Relaxed structures from a DFT study of gaseous AlCl2(NEt2); name: dichloro(diethylamido)aluminium

They can include metastable forms and fragments. An ion may have rearranged or come apart. Learned potentials proposed many of the starting structures.

The neutral form of AlCl2(NEt2) (1 Al, 4 C, 2 Cl, 10 H and 1 N atoms, singlet), relaxed in ωB97X-D3(BJ):
18
pbc="F F F"
Al 1.412 1.637 0.655
Cl 1.548 3.409 -0.434
Cl 2.593 1.399 2.355
C 0.044 -0.254 -2.256
C -0.52 0.487 -1.045
N 0.317 0.369 0.149
C 0.176 -0.886 0.888
C -1.063 -0.928 1.781
H 1.025 0.161 -2.539
H 0.178 -1.328 -2.048
H -0.631 -0.162 -3.122
H -0.63 1.555 -1.296
H -1.539 0.123 -0.822
H 1.074 -1.033 1.51
H 0.158 -1.733 0.179
H -1.987 -0.779 1.201
H -1.142 -1.9 2.295
H -1.013 -0.138 2.547

The cation of AlCl2(NEt2) (1 Al, 4 C, 2 Cl, 10 H and 1 N atoms, charge +1, doublet), relaxed in ωB97X-D3(BJ):
18
pbc="F F F"
Al -0.241 -0.427 1.609
Cl -0.874 -2.35 1.859
Cl 0.162 1.079 2.926
C -2.328 0.641 -0.138
C -1.039 0.684 -0.945
N 0.031 0.054 -0.21
C 1.301 -0.219 -0.836
C 2.32 -0.651 0.207
H -3.136 1.179 -0.652
H -2.671 -0.395 0.016
H -2.203 1.147 0.839
H -1.131 0.193 -1.931
H -0.717 1.725 -1.155
H 1.618 0.675 -1.404
H 1.124 -1.01 -1.594
H 3.272 -0.935 -0.263
H 1.974 -1.551 0.753
H 2.535 0.161 0.92

The anion of AlCl2(NEt2) (1 Al, 4 C, 2 Cl, 10 H and 1 N atoms, charge -1, doublet), relaxed in ωB97X-D3(BJ):
18
pbc="F F F"
Al 1.81 1.436 0.492
Cl 1.27 3.455 -0.235
Cl 1.976 1.476 2.703
C -0.018 -0.297 -2.305
C -0.454 0.492 -1.061
N 0.412 0.324 0.085
C 0.218 -0.908 0.821
C -0.96 -0.852 1.803
H 0.981 0.035 -2.63
H 0.041 -1.379 -2.096
H -0.725 -0.153 -3.142
H -0.489 1.563 -1.32
H -1.498 0.209 -0.809
H 1.134 -1.132 1.397
H 0.079 -1.772 0.136
H -1.904 -0.622 1.282
H -1.09 -1.814 2.332
H -0.779 -0.062 2.548
